Relaxed structures from a DFT study of these cases:
- trimethylaluminium adsorbed on a full inhibitor layer of butanethiol (bound by BuSH → C4H9S* + ½ H2; 5.7 per nm²) on bare Ru(0001)
- the reaction AlMe3 → AlMe2* + Me* (AlMe3 = trimethylaluminium) at a full inhibitor layer of butanethiol (bound by BuSH → C4H9S* + ½ H2; 5.7 per nm²) on bare Ru(0001)
- the reaction [C4H9S]* + AlMe3 → Me* + [C4H9S]AlMe2 (AlMe3 = trimethylaluminium) at a full inhibitor layer of butanethiol (bound by BuSH → C4H9S* + ½ H2; 5.7 per nm²) on bare Ru(0001)
- the reaction AlMe3 → C3H8Al* + H* (by C-H scission; AlMe3 = trimethylaluminium) at a full inhibitor layer of butanethiol (bound by BuSH → C4H9S* + ½ H2; 5.7 per nm²) on bare Ru(0001)
- trimethylaluminium adsorbed on a full inhibitor layer of butanethiol (bound by BuSH → C4H9S* + ½ H2; 5.7 per nm²), less one molecule per cell, on bare Ru(0001)
- the reaction AlMe3 → AlMe2* + Me* (AlMe3 = trimethylaluminium) at a full inhibitor layer of butanethiol (bound by BuSH → C4H9S* + ½ H2; 5.7 per nm²), less one molecule per cell, on bare Ru(0001)
- the reaction AlMe3 → C3H8Al* + H* (by C-H scission; AlMe3 = trimethylaluminium) at a full inhibitor layer of butanethiol (bound by BuSH → C4H9S* + ½ H2; 5.7 per nm²), less one molecule per cell, on bare Ru(0001)
- the reaction [C4H9S]* + AlMe3 → Me* + [C4H9S]AlMe2* (AlMe3 = trimethylaluminium) at a full inhibitor layer of butanethiol (bound by BuSH → C4H9S* + ½ H2; 5.7 per nm²), less one molecule per cell, on bare Ru(0001)

They can include metastable forms and reference structures, such as a clean host or a free molecule. Learned potentials proposed many of the starting structures, and made any amorphous part.

A slab (AlC39H90Ru100S9), relaxed in r2SCAN+rVV10 with the first 50 atoms held:
239
Lattice="13.485 0 0 -6.7425 11.6784 0 0 0 32.5" pbc="T T F"
Ru 0 1.557 6
Ru 2.697 1.557 6
Ru 5.394 1.557 6
Ru 8.091 1.557 6
Ru 10.788 1.557 6
Ru -1.349 3.893 6
Ru 1.348 3.893 6
Ru 4.045 3.893 6
Ru 6.742 3.893 6
Ru 9.439 3.893 6
Ru -2.697 6.229 6
Ru 0 6.229 6
Ru 2.697 6.229 6
Ru 5.394 6.229 6
Ru 8.091 6.229 6
Ru -4.046 8.564 6
Ru -1.349 8.564 6
Ru 1.348 8.564 6
Ru 4.045 8.564 6
Ru 6.742 8.564 6
Ru -5.394 10.9 6
Ru -2.697 10.9 6
Ru 0 10.9 6
Ru 2.697 10.9 6
Ru 5.394 10.9 6
Ru 1.348 0.779 8.126
Ru 4.045 0.779 8.126
Ru 6.742 0.779 8.126
Ru 9.439 0.779 8.126
Ru 12.136 0.779 8.126
Ru 0 3.114 8.126
Ru 2.697 3.114 8.126
Ru 5.394 3.114 8.126
Ru 8.091 3.114 8.126
Ru 10.788 3.114 8.126
Ru -1.349 5.45 8.126
Ru 1.348 5.45 8.126
Ru 4.045 5.45 8.126
Ru 6.742 5.45 8.126
Ru 9.439 5.45 8.126
Ru -2.697 7.786 8.126
Ru 0 7.786 8.126
Ru 2.697 7.786 8.126
Ru 5.394 7.786 8.126
Ru 8.091 7.786 8.126
Ru -4.046 10.121 8.126
Ru -1.349 10.121 8.126
Ru 1.348 10.121 8.126
Ru 4.045 10.121 8.126
Ru 6.742 10.121 8.126
Ru -0.01 1.545 10.249
Ru 10.794 1.547 10.217
Ru 2.683 1.563 10.21
Ru 5.396 1.553 10.231
Ru 8.093 1.551 10.247
Ru -1.346 3.882 10.213
Ru 1.358 3.896 10.24
Ru 4.039 3.894 10.219
Ru 6.749 3.89 10.23
Ru -2.702 6.217 10.236
Ru 2.695 6.24 10.227
Ru 5.399 6.236 10.234
Ru 8.087 6.232 10.22
Ru 1.358 8.559 10.24
Ru 4.052 8.57 10.234
Ru -5.385 10.896 10.249
Ru -2.689 10.889 10.226
Ru 9.458 3.889 10.268
Ru -0.012 6.212 10.252
Ru -4.053 8.57 10.263
Ru -1.345 8.577 10.252
Ru 6.774 8.557 10.297
Ru -0.005 10.888 10.267
Ru 2.709 10.907 10.263
Ru 5.397 10.919 10.293
Ru 4.048 0.762 12.235
Ru 1.348 0.787 12.286
Ru 6.739 0.805 12.288
Ru 9.465 0.79 12.304
Ru 0.005 3.146 12.296
Ru 2.707 3.096 12.304
Ru 5.395 3.131 12.269
Ru 10.794 3.151 12.286
Ru 4.033 5.416 12.276
Ru 6.76 5.449 12.257
Ru 9.469 5.413 12.324
Ru 1.362 5.474 12.303
Ru -2.662 7.734 12.271
Ru 0.027 7.81 12.284
Ru 2.735 7.778 12.299
Ru 5.403 7.753 12.319
Ru -4.042 10.116 12.327
Ru 1.37 10.135 12.317
Ru 4.03 10.103 12.325
Ru 6.774 10.121 12.317
Ru 8.058 3.08 12.37
Ru -1.319 10.125 12.536
Ru 12.149 0.78 12.574
Ru -1.363 5.474 12.556
Ru 8.078 7.816 12.618
S 5.219 0.259 14.105
S 3.94 3.958 14.101
S 0.138 4.605 14.073
S 7.854 6.052 14.142
S 4.021 8.52 14.066
S 0.238 0.195 14.185
C -2.045 6.632 14.209
H -2.474 7.679 14.162
S 0.168 9.164 14.167
S 10.555 1.241 14.294
S -4.356 9.004 14.344
H 6.588 2.838 14.353
Al 9.563 3.505 14.45
C 7.621 2.795 14.701
H -2.776 6.098 14.812
H -1.135 6.812 14.769
H 7.78 1.786 15.085
H 2.435 5.324 15.341
H 3.576 1.465 15.374
H 1.112 2.061 15.352
H 6.011 6.827 15.419
H 4.549 10.95 15.411
H 7.611 3.501 15.54
H 6.19 5.073 15.501
H 2.787 11.139 15.493
C 4.246 0.647 15.648
C 0.325 1.359 15.629
H -0.631 1.88 15.62
C 3.438 4.961 15.58
H 4.113 5.816 15.58
C 6.717 6.021 15.626
C 3.743 11.641 15.655
H 2.785 7.474 15.829
C 3.335 8.415 15.786
H 7.297 8.573 15.838
C -0.7 9.244 15.821
H 2.604 9.22 15.808
H -1.364 10.101 15.763
H -5.788 10.278 15.821
H -3.096 11.43 15.83
C -0.123 4.453 15.907
H -1.323 8.351 15.883
C -5.36 9.283 15.863
H -0.988 3.799 15.974
H 0.754 3.885 16.219
C 10.056 4.022 16.314
H 10.481 5.02 16.437
H 5.632 1.971 16.602
H -1.204 6.198 16.618
H 10.778 3.31 16.721
H 5.033 9.367 16.725
C 5.157 1.005 16.806
C -0.298 5.635 16.845
H 8.491 6.026 16.849
H 0.543 6.333 16.758
H 5.982 0.286 16.871
H 2.797 3.373 16.871
C 3.5 4.214 16.891
C 4.338 8.541 16.917
H 0.894 10.223 16.87
H 1.583 0.246 16.973
C 0.587 0.701 16.968
H 8.822 1.746 17.01
H 4.496 3.776 17.022
H 9.184 3.964 16.968
C 7.41 6.118 16.979
H 4.955 7.638 16.978
H -4.014 8.072 17.024
C 0.233 9.359 17.006
H -3.594 9.762 16.994
C 10.601 0.532 17.059
H 11.322 1.354 17.07
H 0.88 8.48 17.075
C -4.448 9.078 17.067
H 6.611 11.568 17.135
H 7.243 7.109 17.403
H 7.078 4.071 17.582
H 8.59 0.165 17.71
C 9.288 1.008 17.667
H 4.287 11.44 17.714
H 2.214 5.605 17.91
H 1.23 2.49 17.962
C 6.947 5.079 17.996
C 4.42 1.056 18.141
C 0.488 1.701 18.116
H 3.598 1.774 18.08
H -0.486 2.197 18.077
C 3.192 5.14 18.065
H 3.914 5.963 18.056
H 5.873 5.195 18.172
H 3.045 9.681 18.203
H -1.233 10.367 18.207
H 3.95 0.084 18.337
H -1.256 4.388 18.3
C -0.41 5.082 18.27
C 3.635 8.76 18.254
C -0.558 9.514 18.302
H 2.912 7.954 18.418
H -1.202 8.641 18.43
C -5.131 9.286 18.416
H 0.478 4.488 18.5
H 7.444 8.682 18.473
H -5.461 10.322 18.503
H 10.136 2.466 19.024
C 9.476 1.595 19.058
H 5.824 2.395 19.099
H 8.773 5.063 19.162
H -1.529 6.69 19.197
C 5.35 1.428 19.287
C 7.698 5.202 19.314
C -0.594 6.144 19.339
H 0.223 6.868 19.321
H 5.318 9.646 19.297
H 6.149 0.691 19.396
C 3.23 4.453 19.423
C 4.605 8.827 19.424
H 0.938 10.598 19.446
C 0.687 1.085 19.493
H 8.527 1.915 19.493
H 2.529 3.615 19.47
H -3.897 7.897 19.535
H 5.182 7.901 19.508
C 0.321 9.7 19.533
H 1.681 0.641 19.593
H 4.226 4.057 19.635
C -4.217 8.942 19.584
H -3.316 9.562 19.574
H -0.05 0.299 19.682
H 9.927 0.862 19.735
H 0.999 8.857 19.673
H 7.552 6.192 19.755
H 7.364 4.459 20.042
H 4.818 1.493 20.239
H 2.97 5.148 20.225
H 0.577 1.837 20.278
H -0.621 5.697 20.335
H 4.082 8.982 20.37
H -0.283 9.798 20.438
H -4.716 9.094 20.544

A slab (C33H75Ru100S8), relaxed in r2SCAN+rVV10 with the first 50 atoms held:
216
Lattice="13.485 0 0 -6.7425 11.6784 0 0 0 32.5" pbc="T T F"
Ru 0 1.557 6
Ru 2.697 1.557 6
Ru 5.394 1.557 6
Ru 8.091 1.557 6
Ru 10.788 1.557 6
Ru -1.349 3.893 6
Ru 1.348 3.893 6
Ru 4.045 3.893 6
Ru 6.742 3.893 6
Ru 9.439 3.893 6
Ru -2.697 6.229 6
Ru 0 6.229 6
Ru 2.697 6.229 6
Ru 5.394 6.229 6
Ru 8.091 6.229 6
Ru -4.046 8.564 6
Ru -1.349 8.564 6
Ru 1.348 8.564 6
Ru 4.045 8.564 6
Ru 6.742 8.564 6
Ru -5.394 10.9 6
Ru -2.697 10.9 6
Ru 0 10.9 6
Ru 2.697 10.9 6
Ru 5.394 10.9 6
Ru 1.348 0.779 8.126
Ru 4.045 0.779 8.126
Ru 6.742 0.779 8.126
Ru 9.439 0.779 8.126
Ru 12.136 0.779 8.126
Ru 0 3.114 8.126
Ru 2.697 3.114 8.126
Ru 5.394 3.114 8.126
Ru 8.091 3.114 8.126
Ru 10.788 3.114 8.126
Ru -1.349 5.45 8.126
Ru 1.348 5.45 8.126
Ru 4.045 5.45 8.126
Ru 6.742 5.45 8.126
Ru 9.439 5.45 8.126
Ru -2.697 7.786 8.126
Ru 0 7.786 8.126
Ru 2.697 7.786 8.126
Ru 5.394 7.786 8.126
Ru 8.091 7.786 8.126
Ru -4.046 10.121 8.126
Ru -1.349 10.121 8.126
Ru 1.348 10.121 8.126
Ru 4.045 10.121 8.126
Ru 6.742 10.121 8.126
Ru 10.793 1.547 10.219
Ru 2.688 1.565 10.225
Ru 5.401 1.556 10.248
Ru 8.091 1.556 10.234
Ru 1.359 3.89 10.246
Ru 4.05 3.89 10.23
Ru 6.752 3.893 10.25
Ru -2.684 6.224 10.244
Ru -0.007 6.206 10.218
Ru 2.703 6.235 10.223
Ru 5.405 6.22 10.247
Ru 8.087 6.217 10.24
Ru -4.03 8.565 10.24
Ru 1.352 8.552 10.24
Ru 4.053 8.562 10.226
Ru -5.377 10.9 10.248
Ru -2.686 10.896 10.228
Ru -0.016 1.543 10.262
Ru -1.348 3.9 10.282
Ru 9.447 3.894 10.255
Ru -1.345 8.557 10.269
Ru 6.744 8.557 10.251
Ru -0.008 10.894 10.27
Ru 2.701 10.9 10.253
Ru 5.388 10.918 10.279
Ru 1.348 0.78 12.302
Ru 4.047 0.762 12.262
Ru 6.761 0.833 12.341
Ru 9.415 0.758 12.29
Ru 0.053 3.14 12.321
Ru 2.709 3.092 12.321
Ru 5.44 3.138 12.342
Ru 8.062 3.129 12.275
Ru 10.758 3.106 12.301
Ru 4.044 5.41 12.282
Ru 9.441 5.413 12.321
Ru 1.357 5.472 12.288
Ru 6.782 5.457 12.288
Ru 5.44 7.736 12.334
Ru -2.704 7.785 12.317
Ru 0.012 7.775 12.29
Ru 2.725 7.769 12.297
Ru 8.091 7.775 12.296
Ru -4.028 10.107 12.321
Ru 1.372 10.116 12.308
Ru 4.028 10.095 12.315
Ru 6.77 10.097 12.295
Ru -1.312 10.105 12.542
Ru 12.167 0.746 12.558
Ru -1.431 5.429 12.599
S 10.562 1.565 14.043
S 0.17 4.651 14.049
S 4.023 8.553 14.027
S 5.291 0.245 14.065
S 4.039 3.919 14.114
S -4.151 8.568 14.099
S -6.54 11.657 14.115
H 9.536 5.441 14.239
S 0.099 9.056 14.151
C -2.797 5.425 14.279
H -2.593 4.528 14.866
H -2.572 6.324 14.856
H 2.909 5.601 15.364
H 4.661 5.869 15.373
H 7.907 7.172 15.432
H 0.949 1.721 15.513
H 9.122 3.455 15.49
C 3.878 5.122 15.532
C 8.344 8.155 15.627
H 7.536 8.891 15.637
H -1.792 9.37 15.609
H 9.197 0.513 15.687
H 3.859 1.244 15.691
C -0.86 8.817 15.724
H 2.636 9.461 15.69
C 4.738 0.603 15.798
C 0.397 0.814 15.755
C 10.183 0.978 15.774
C 0.136 4.227 15.83
H -1.101 7.753 15.752
C 3.457 8.744 15.772
H -0.648 3.472 15.925
H 10.92 0.202 15.983
H 1.099 3.733 15.991
H -0.596 1.083 16.12
H 3.045 7.78 16.079
H 6.038 2.251 16.161
H 5.088 10.053 16.249
H -2.31 11.323 16.227
H -4.683 11.247 16.278
H 6.764 0.696 16.499
C 9.099 3.137 16.537
C 5.835 1.269 16.601
H 8.131 2.653 16.675
H -1.049 5.795 16.706
H 0.678 6.142 16.656
C 4.535 9.23 16.719
C -5.593 11.634 16.749
C 10.198 2.111 16.78
H 11.176 2.607 16.76
C -0.058 5.347 16.83
H -3.534 7.398 16.827
H 0.326 10.269 16.77
C 3.977 4.475 16.896
C -4.315 8.165 16.895
H 5.27 8.436 16.893
C -0.064 9.257 16.935
H 3.246 3.659 16.975
H 4.965 4.02 17.017
H -3.798 9.126 17.001
H -6.196 10.762 17.023
H 0.814 8.611 17.057
H 8.421 5.069 17.243
H 10.17 4.861 17.294
C 9.215 4.348 17.447
H 2.176 1.575 17.716
H 10.095 1.687 17.79
H 3.153 10.443 17.829
H 2.76 5.953 17.881
H 4.479 6.289 17.941
C 1.509 0.752 18.001
C 3.74 5.482 18.021
H 7.682 7.035 17.968
C 3.926 9.693 18.041
C 5.471 1.396 18.078
C 8.312 7.915 18.133
H -1.765 9.89 18.084
H 4.532 1.951 18.179
C 0.089 4.78 18.242
C -0.897 9.232 18.211
H 1.064 4.285 18.32
H 7.625 8.758 18.263
H 0.605 1.223 18.406
H -0.66 3.992 18.386
H -1.307 8.228 18.356
H 5.276 0.398 18.484
H 9.153 4.066 18.503
H 3.405 8.85 18.512
H 6.731 3.098 18.559
H 5.464 11.13 18.56
H -3.69 11.068 18.675
H 7.508 1.539 18.814
C 6.558 2.075 18.901
C 4.95 10.274 19.006
C -4.575 11.573 19.072
H 0.677 6.63 19.206
C -0.045 5.822 19.341
H -1.043 6.266 19.343
H -3.685 6.85 19.287
H 5.708 9.532 19.268
H 0.283 10.675 19.317
C 3.816 4.849 19.404
C -4.338 7.72 19.391
C -0.102 9.659 19.436
H -5.261 10.802 19.431
H 3.088 4.038 19.504
H 4.806 4.424 19.585
H -3.703 8.59 19.579
H 0.758 9.002 19.593
H 2.484 0.491 19.93
H 4.481 10.613 19.932
H 6.291 2.114 19.959
H 3.614 5.577 20.192
H 0.125 5.384 20.327
H 8.521 7.565 20.273
H -0.711 9.635 20.341

A molecule (AlC6H15S), relaxed in r2SCAN+rVV10:
23
AlC6H15S
C -1.719 0.792 3.168
C -1.984 0.577 1.684
C -0.8 0.989 0.815
C -1.068 0.77 -0.664
S 0.321 1.319 -1.736
H -0.856 0.209 3.5
H -1.507 1.842 3.379
H -2.574 0.496 3.776
H -2.87 1.144 1.381
H -2.218 -0.478 1.499
H -0.56 2.043 0.987
H 0.089 0.422 1.11
H -1.935 1.351 -0.985
H -1.289 -0.28 -0.864
Al 1.573 -0.466 -1.823
C 3.228 -0.336 -2.835
H 3.39 0.657 -3.256
H 3.24 -1.052 -3.663
H 4.094 -0.576 -2.211
C 0.961 -2.097 -0.943
H 0.509 -1.915 0.035
H 0.199 -2.6 -1.549
H 1.776 -2.811 -0.805

A slab (AlC35H81Ru100S8), relaxed in r2SCAN+rVV10 with the first 50 atoms held:
225
Lattice="13.485 0 0 -6.7425 11.6784 0 0 0 30" pbc="T T F"
Ru 0 1.557 6
Ru 2.697 1.557 6
Ru 5.394 1.557 6
Ru 8.091 1.557 6
Ru 10.788 1.557 6
Ru -1.349 3.893 6
Ru 1.348 3.893 6
Ru 4.045 3.893 6
Ru 6.742 3.893 6
Ru 9.439 3.893 6
Ru -2.697 6.229 6
Ru 0 6.229 6
Ru 2.697 6.229 6
Ru 5.394 6.229 6
Ru 8.091 6.229 6
Ru -4.046 8.564 6
Ru -1.349 8.564 6
Ru 1.348 8.564 6
Ru 4.045 8.564 6
Ru 6.742 8.564 6
Ru -5.394 10.9 6
Ru -2.697 10.9 6
Ru 0 10.9 6
Ru 2.697 10.9 6
Ru 5.394 10.9 6
Ru 1.348 0.779 8.126
Ru 4.045 0.779 8.126
Ru 6.742 0.779 8.126
Ru 9.439 0.779 8.126
Ru 12.136 0.779 8.126
Ru 0 3.114 8.126
Ru 2.697 3.114 8.126
Ru 5.394 3.114 8.126
Ru 8.091 3.114 8.126
Ru 10.788 3.114 8.126
Ru -1.349 5.45 8.126
Ru 1.348 5.45 8.126
Ru 4.045 5.45 8.126
Ru 6.742 5.45 8.126
Ru 9.439 5.45 8.126
Ru -2.697 7.786 8.126
Ru 0 7.786 8.126
Ru 2.697 7.786 8.126
Ru 5.394 7.786 8.126
Ru 8.091 7.786 8.126
Ru -4.046 10.121 8.126
Ru -1.349 10.121 8.126
Ru 1.348 10.121 8.126
Ru 4.045 10.121 8.126
Ru 6.742 10.121 8.126
Ru 5.387 1.558 10.238
Ru 8.093 1.554 10.244
Ru 10.789 1.559 10.233
Ru -1.359 3.891 10.242
Ru 6.738 3.899 10.249
Ru -2.707 6.243 10.23
Ru -0.006 6.224 10.23
Ru 5.399 6.234 10.25
Ru -4.047 8.569 10.236
Ru 4.052 8.563 10.233
Ru -2.7 10.906 10.236
Ru 0.004 10.906 10.249
Ru 2.704 10.904 10.236
Ru 0.006 1.545 10.256
Ru 2.684 1.561 10.256
Ru 1.359 3.884 10.253
Ru 4.042 3.89 10.258
Ru 9.445 3.896 10.254
Ru 2.697 6.229 10.264
Ru 8.093 6.232 10.253
Ru -1.357 8.558 10.256
Ru 1.355 8.556 10.252
Ru 6.744 8.565 10.259
Ru -5.389 10.908 10.25
Ru 5.394 10.901 10.264
Ru 1.35 0.776 12.302
Ru 4.029 0.768 12.318
Ru 6.784 0.78 12.316
Ru 9.453 0.766 12.306
Ru 0.009 3.116 12.316
Ru 5.409 3.102 12.319
Ru 10.788 3.1 12.323
Ru 8.087 3.159 12.313
Ru -1.354 5.448 12.289
Ru 4.042 5.417 12.326
Ru 9.427 5.427 12.321
Ru 1.324 5.47 12.306
Ru 6.743 5.467 12.281
Ru -2.697 7.766 12.328
Ru 0.001 7.798 12.321
Ru 2.699 7.768 12.326
Ru 5.431 7.765 12.338
Ru 8.07 7.792 12.335
Ru -4.04 10.136 12.306
Ru -1.341 10.117 12.307
Ru 1.345 10.133 12.317
Ru 4.048 10.119 12.318
Ru 6.761 10.16 12.286
Ru 12.183 0.746 12.352
Ru 2.697 3.137 12.365
S 5.379 1.498 14.035
S 4.067 8.555 14.008
S 0.014 9.326 14.049
S 10.74 1.538 14.072
S -0.175 4.626 14.06
S -4.089 8.632 14.071
S 3.557 4.283 14.319
S 8.644 4.38 14.277
H 7.061 6.203 14.77
H -4.268 11.426 14.88
H -5.858 10.743 15.028
H 2.292 6.167 15.21
H 6.479 4.623 15.336
C 7.356 5.272 15.273
H 8.769 1.507 15.404
H -1.987 4.023 15.43
H 5.123 10.678 15.477
C 9.796 1.218 15.644
C 2.561 5.179 15.593
C -4.903 10.843 15.56
H 3.721 1.805 15.688
C -1.033 4.489 15.678
H 1.645 4.607 15.74
H -1.834 6.466 15.684
C -4.286 9.472 15.736
H 9.835 0.133 15.756
C 4.72 1.369 15.759
C 4.113 8.831 15.83
H 4.624 0.296 15.949
H 1.535 1.886 15.859
C 0.087 9.126 15.877
H -0.026 1.122 16.045
H 0.818 8.334 16.059
H 3.107 9.179 16.085
H 6.161 9.409 16.094
H -0.138 11.235 16.091
H -0.9 8.757 16.168
H -3.275 9.523 16.153
C 5.167 9.857 16.203
H -0.443 3.801 16.293
C -1.219 5.836 16.339
H 4.278 7.854 16.29
H -0.249 6.336 16.44
H -4.892 8.802 16.354
H 1.484 10.672 16.376
C 0.934 1.281 16.546
H 5.628 3.137 16.538
H 8.846 6.199 16.504
C 7.962 5.562 16.636
C 0.433 10.433 16.564
H 10.316 3.022 16.663
H 4.31 5.741 16.705
H 6.583 1.685 16.792
C 5.559 2.076 16.8
C -5.132 11.625 16.846
C 10.325 1.947 16.859
C 3.347 5.251 16.886
H 11.366 1.666 17.051
H 8.321 4.621 17.073
H 3.583 4.235 17.222
H 6.633 7.168 17.177
H 2.571 0.111 17.354
H 0.756 1.86 17.457
H -5.746 11.037 17.536
H -2.817 5.16 17.606
C 6.987 6.22 17.603
C 4.973 10.402 17.618
H 6.104 5.583 17.7
C -1.87 5.698 17.712
H 2.462 7.035 17.687
H 3.93 10.715 17.73
H 5.568 11.313 17.73
H -2.781 7.663 17.761
H 8.464 2.066 17.911
C 2.589 5.988 17.984
C 9.472 1.679 18.096
H 1.577 5.572 18.068
C 0.162 10.415 18.067
H 9.359 0.6 18.249
C 4.963 1.94 18.201
H 3.925 2.299 18.184
H -0.895 10.171 18.236
H -1.235 5.076 18.355
C -2.123 7.043 18.376
H 4.915 0.879 18.477
H -1.189 7.592 18.52
H 0.883 8.41 18.515
H 0.311 11.426 18.46
H 4.779 8.486 18.631
H 6.401 9.177 18.694
C 5.336 9.422 18.724
H 2.102 9.668 18.693
C 1.042 9.44 18.84
H 8.454 7.132 18.914
H 5.841 3.767 18.964
C 7.6 6.454 18.976
H -4.671 9.53 19.05
C 5.761 2.713 19.242
H 10.149 3.4 19.228
H 6.777 2.319 19.329
C 3.288 5.911 19.335
H 4.312 6.288 19.27
C 10.052 2.318 19.351
H 7.957 5.512 19.403
H -2.596 6.931 19.354
H -2.977 9.861 19.416
H -0.046 0.37 19.461
H 11.048 1.92 19.565
H 3.345 4.877 19.685
H 6.881 6.886 19.675
H 5.12 9.839 19.711
C -3.992 9.892 19.824
H 0.836 9.483 19.911
H 0.582 1.874 20.142
H 2.764 6.495 20.095
H 9.423 2.135 20.224
H 5.3 2.661 20.229
C 0.53 0.791 20.287
Al -4.445 11.664 20.513
H -4.01 9.156 20.637
H -0.062 0.638 21.198
H 4.631 0.611 21.456
H 3.522 1.981 21.614
C 3.594 0.892 21.661
H 3.401 0.621 22.706

A slab (AlC35H81Ru100S8), relaxed in r2SCAN+rVV10 with the first 50 atoms held:
225
Lattice="13.485 0 0 -6.7425 11.6784 0 0 0 30" pbc="T T F"
Ru 0 1.557 6
Ru 2.697 1.557 6
Ru 5.394 1.557 6
Ru 8.091 1.557 6
Ru 10.788 1.557 6
Ru -1.349 3.893 6
Ru 1.348 3.893 6
Ru 4.045 3.893 6
Ru 6.742 3.893 6
Ru 9.439 3.893 6
Ru -2.697 6.229 6
Ru 0 6.229 6
Ru 2.697 6.229 6
Ru 5.394 6.229 6
Ru 8.091 6.229 6
Ru -4.046 8.564 6
Ru -1.349 8.564 6
Ru 1.348 8.564 6
Ru 4.045 8.564 6
Ru 6.742 8.564 6
Ru -5.394 10.9 6
Ru -2.697 10.9 6
Ru 0 10.9 6
Ru 2.697 10.9 6
Ru 5.394 10.9 6
Ru 1.348 0.779 8.126
Ru 4.045 0.779 8.126
Ru 6.742 0.779 8.126
Ru 9.439 0.779 8.126
Ru 12.136 0.779 8.126
Ru 0 3.114 8.126
Ru 2.697 3.114 8.126
Ru 5.394 3.114 8.126
Ru 8.091 3.114 8.126
Ru 10.788 3.114 8.126
Ru -1.349 5.45 8.126
Ru 1.348 5.45 8.126
Ru 4.045 5.45 8.126
Ru 6.742 5.45 8.126
Ru 9.439 5.45 8.126
Ru -2.697 7.786 8.126
Ru 0 7.786 8.126
Ru 2.697 7.786 8.126
Ru 5.394 7.786 8.126
Ru 8.091 7.786 8.126
Ru -4.046 10.121 8.126
Ru -1.349 10.121 8.126
Ru 1.348 10.121 8.126
Ru 4.045 10.121 8.126
Ru 6.742 10.121 8.126
Ru 5.387 1.554 10.234
Ru 8.094 1.552 10.233
Ru 10.792 1.556 10.23
Ru -1.357 3.892 10.249
Ru 6.739 3.902 10.245
Ru -2.705 6.243 10.235
Ru -4.045 8.569 10.234
Ru 4.051 8.56 10.228
Ru -2.702 10.902 10.238
Ru 0.004 10.895 10.249
Ru 2.703 10.897 10.231
Ru 0.009 1.547 10.257
Ru 2.682 1.557 10.256
Ru 1.355 3.886 10.255
Ru 4.04 3.891 10.256
Ru 9.446 3.895 10.253
Ru -0.006 6.227 10.252
Ru 2.697 6.227 10.27
Ru 5.398 6.235 10.254
Ru 8.093 6.232 10.258
Ru -1.358 8.561 10.258
Ru 1.354 8.564 10.254
Ru 6.742 8.561 10.265
Ru -5.389 10.907 10.253
Ru 5.395 10.898 10.262
Ru 1.352 0.773 12.308
Ru 4.022 0.763 12.321
Ru 6.786 0.778 12.297
Ru 9.452 0.763 12.287
Ru 0.008 3.128 12.324
Ru 5.414 3.113 12.306
Ru 10.788 3.086 12.322
Ru 8.086 3.156 12.311
Ru -1.361 5.444 12.306
Ru 4.041 5.418 12.334
Ru 9.431 5.424 12.32
Ru 1.336 5.461 12.312
Ru 6.744 5.469 12.287
Ru -2.681 7.776 12.335
Ru 0.003 7.785 12.282
Ru 2.671 7.769 12.325
Ru 5.428 7.759 12.349
Ru 8.063 7.782 12.341
Ru -4.041 10.148 12.318
Ru -1.315 10.099 12.321
Ru 1.321 10.123 12.328
Ru 4.043 10.118 12.312
Ru 6.76 10.156 12.29
Ru 12.186 0.734 12.352
Ru 2.694 3.129 12.36
S 5.414 1.504 13.982
S 4.032 8.557 13.994
S 10.762 1.466 14.062
S -0.238 4.603 14.119
S -4.069 8.631 14.052
S 3.588 4.239 14.311
S 8.727 4.342 14.273
S 0.007 10.002 14.302
H 0.768 7.715 14.725
H -4.109 11.366 15.035
H 7.555 6.298 15.112
H -0.919 7.958 15.222
C 0.082 8.399 15.239
H -5.708 10.751 15.337
H -2.059 3.788 15.434
H 6.609 4.821 15.395
C 7.611 5.258 15.443
H 2.386 6.053 15.421
H 2.79 11.569 15.36
H 8.879 1.528 15.485
C 9.794 0.934 15.553
H 6.139 9.391 15.63
C -1.058 4.132 15.707
H 1.675 4.467 15.743
C 2.615 5.017 15.681
C -4.692 10.768 15.748
C 5.026 1.27 15.754
C 4.118 8.733 15.823
C -4.124 9.362 15.773
H 5.042 0.185 15.89
H 4.001 1.635 15.857
H 3.609 9.673 16.05
H -0.481 3.283 16.085
H -3.086 9.347 16.115
H 1.873 1.767 16.202
H 5.97 7.734 16.177
H 3.54 7.907 16.244
C 5.557 8.742 16.293
H -1.794 6.041 16.352
H -4.712 8.671 16.387
H 7 1.69 16.49
H 5.9 3.064 16.526
H 1.421 9.342 16.636
H 0.344 1.093 16.74
C 5.966 1.984 16.698
C -1.093 5.274 16.702
C 0.554 8.671 16.662
H 11.503 0.679 16.839
C 8.245 5.129 16.821
H 9.275 5.505 16.767
H -0.108 5.75 16.751
C 10.503 1.129 16.875
H 4.321 5.465 16.927
C 1.403 1.18 16.997
C 3.395 4.879 16.978
H 10.645 2.198 17.065
H 3.703 3.831 17.091
H 8.322 4.066 17.084
H 0.902 7.73 17.106
H -0.908 10.184 17.087
C -4.707 11.474 17.103
H -3.679 11.548 17.486
H -1.364 8.567 17.601
C -0.524 9.27 17.555
H 7.459 6.937 17.681
C 5.692 9.218 17.739
H 5.43 10.282 17.791
H -5.285 10.864 17.814
H 8.646 0.809 17.913
H 1.481 1.741 17.933
C 7.501 5.87 17.925
H 2.957 11.093 17.9
C 9.695 0.506 18.013
H 6.46 5.525 17.956
H 6.745 9.151 18.03
C 5.607 1.66 18.146
H -2.504 4.396 18.08
C -1.484 4.795 18.099
H 1.606 4.781 18.162
C 2.58 5.284 18.204
H 2.37 6.36 18.169
H 5.776 0.592 18.326
H 4.531 1.822 18.291
H -0.834 3.958 18.383
H 5.039 7.36 18.639
H 3.774 8.586 18.554
C 4.842 8.431 18.728
H -3.211 9.115 18.833
H -2.041 6.736 18.903
H 0.768 10.328 18.937
H 7.46 2.361 19.029
H 6.16 3.553 19.026
C -0.024 9.575 18.959
C -1.377 5.901 19.14
C 6.382 2.492 19.154
H -0.357 6.293 19.182
C 8.158 5.682 19.286
H 9.177 6.075 19.28
H -4.794 8.486 19.288
C 10.214 0.89 19.39
H 0.386 8.678 19.431
H 11.253 0.579 19.521
H 10.174 1.974 19.531
C 3.273 4.932 19.513
H 3.453 3.856 19.577
H 8.212 4.625 19.554
H 4.243 5.429 19.598
C -3.95 9.085 19.64
H -0.825 9.948 19.601
H 5.051 8.725 19.758
H 0.188 0.699 19.945
H 6.426 10.689 20.026
H -1.639 5.542 20.138
H 7.609 6.201 20.075
H 9.625 0.428 20.185
H 6.127 2.219 20.18
Al -4.474 10.891 20.183
H 2.672 5.224 20.376
C -6.345 11.414 20.421
H 4.642 0.243 20.487
H 3.415 1.513 20.464
H -3.482 8.53 20.46
C 3.622 0.489 20.785
H -6.574 11.549 21.484
H 3.607 0.51 21.882
